Relaxed crystal structures

V3W2B4C3 (P-6m2), relaxed in r2SCAN:
{"group": "P-6m2", "cell": {"a": 2.952, "c": 14.009}, "sites": [["V", "1a", 0, 0, 0], ["V", "2g", 0, 0, 0.2155], ["B", "2h", "1/3", "2/3", 0.1071], ["B", "2i", "2/3", "1/3", 0.1094], ["C", "2h", "1/3", "2/3", 0.3057], ["W", "2i", "2/3", "1/3", 0.3999], ["C", "1d", "1/3", "2/3", 0.5]]}

V3W2B4C3 (P-6m2), relaxed in r2SCAN:
{"group": "P-6m2", "cell": {"a": 2.931, "c": 14.335}, "sites": [["V", "1a", 0, 0, 0], ["V", "2g", 0, 0, 0.2108], ["B", "2h", "1/3", "2/3", 0.1058], ["B", "2i", "2/3", "1/3", 0.1076], ["C", "2h", "1/3", "2/3", 0.3042], ["W", "2g", 0, 0, 0.401], ["C", "1d", "1/3", "2/3", 0.5]]}

V2WB2C2 (P63/mmc), no spin, relaxed in r2SCAN:
{"group": "P6_3/mmc", "cell": {"a": 2.924, "c": 33.906}, "sites": [["V", "2a", 0, 0, 0], ["C", "4f", "1/3", "2/3", 0.0388], ["W", "4e", 0, 0, 0.08], ["C", "4f", "1/3", "2/3", 0.1213], ["V", "4e", 0, 0, 0.1606], ["B", "4f", "1/3", "2/3", 0.2052], ["B", "4f", "2/3", "1/3", 0.2044], ["V", "2b", 0, 0, 0.25]]}

V5W2B4C5 (P-6m2), no spin, relaxed in r2SCAN:
{"group": "P-6m2", "cell": {"a": 2.955, "c": 18.701}, "sites": [["V", "1a", 0, 0, 0], ["B", "2h", "1/3", "2/3", 0.0804], ["B", "2i", "2/3", "1/3", 0.0814], ["V", "2g", 0, 0, 0.1638], ["C", "2h", "1/3", "2/3", 0.2268], ["V", "2i", "2/3", "1/3", 0.2882], ["C", "2g", 0, 0, 0.3549], ["W", "2h", "1/3", "2/3", 0.4249], ["C", "1b", 0, 0, 0.5]]}

V5Os3B12 (P-6m2), relaxed in r2SCAN:
{"group": "P-6m2", "cell": {"a": 2.942, "c": 23.412}, "sites": [["V", "1a", 0, 0, 0], ["B", "2h", "1/3", "2/3", 0.0651], ["B", "2i", "2/3", "1/3", 0.0647], ["V", "2g", 0, 0, 0.129], ["B", "2h", "1/3", "2/3", 0.1948], ["B", "2i", "2/3", "1/3", 0.1958], ["V", "2g", 0, 0, 0.2572], ["B", "2h", "1/3", "2/3", 0.3211], ["Os", "2g", 0, 0, 0.3786], ["B", "2h", "1/3", "2/3", 0.4399], ["Os", "1b", 0, 0, 0.5]]}

V9Os3Ir2B22 (P-6m2), relaxed in r2SCAN:
{"group": "P-6m2", "cell": {"a": 2.962, "c": 40.978}, "sites": [["V", "1a", 0, 0, 0], ["B", "2h", "1/3", "2/3", 0.0369], ["B", "2i", "2/3", "1/3", 0.0369], ["V", "2g", 0, 0, 0.0738], ["B", "2h", "1/3", "2/3", 0.1107], ["B", "2i", "2/3", "1/3", 0.1108], ["V", "2g", 0, 0, 0.1476], ["B", "2h", "1/3", "2/3", 0.1847], ["B", "2i", "2/3", "1/3", 0.1846], ["V", "2g", 0, 0, 0.2211], ["B", "2h", "1/3", "2/3", 0.2586], ["B", "2i", "2/3", "1/3", 0.2593], ["V", "2g", 0, 0, 0.294], ["B", "2h", "1/3", "2/3", 0.3307], ["Ir", "2g", 0, 0, 0.3627], ["B", "2h", "1/3", "2/3", 0.3976], ["Os", "2g", 0, 0, 0.431], ["B", "2h", "1/3", "2/3", 0.4659], ["Os", "1b", 0, 0, 0.5]]}

V5Ru3B12 (P-6m2), relaxed in r2SCAN:
{"group": "P-6m2", "cell": {"a": 2.94, "c": 23.328}, "sites": [["V", "1a", 0, 0, 0], ["B", "2h", "1/3", "2/3", 0.0654], ["B", "2i", "2/3", "1/3", 0.065], ["V", "2g", 0, 0, 0.1296], ["B", "2h", "1/3", "2/3", 0.1957], ["B", "2i", "2/3", "1/3", 0.1967], ["V", "2g", 0, 0, 0.2583], ["B", "2h", "1/3", "2/3", 0.3232], ["Ru", "2g", 0, 0, 0.3796], ["B", "2h", "1/3", "2/3", 0.4403], ["Ru", "1b", 0, 0, 0.5]]}

V9Os3Ir2B22 (P-6m2), no spin, relaxed in r2SCAN:
{"group": "P-6m2", "cell": {"a": 2.963, "c": 40.933}, "sites": [["V", "1a", 0, 0, 0], ["B", "2h", "1/3", "2/3", 0.037], ["B", "2i", "2/3", "1/3", 0.0369], ["V", "2g", 0, 0, 0.0738], ["B", "2h", "1/3", "2/3", 0.1108], ["B", "2i", "2/3", "1/3", 0.1109], ["V", "2g", 0, 0, 0.1477], ["B", "2h", "1/3", "2/3", 0.1849], ["B", "2i", "2/3", "1/3", 0.1847], ["V", "2g", 0, 0, 0.2213], ["B", "2h", "1/3", "2/3", 0.2588], ["B", "2i", "2/3", "1/3", 0.2594], ["V", "2g", 0, 0, 0.2943], ["B", "2h", "1/3", "2/3", 0.3308], ["Os", "2g", 0, 0, 0.3637], ["B", "2h", "1/3", "2/3", 0.3977], ["Ir", "2g", 0, 0, 0.432], ["B", "2h", "1/3", "2/3", 0.4661], ["Os", "1b", 0, 0, 0.5]]}
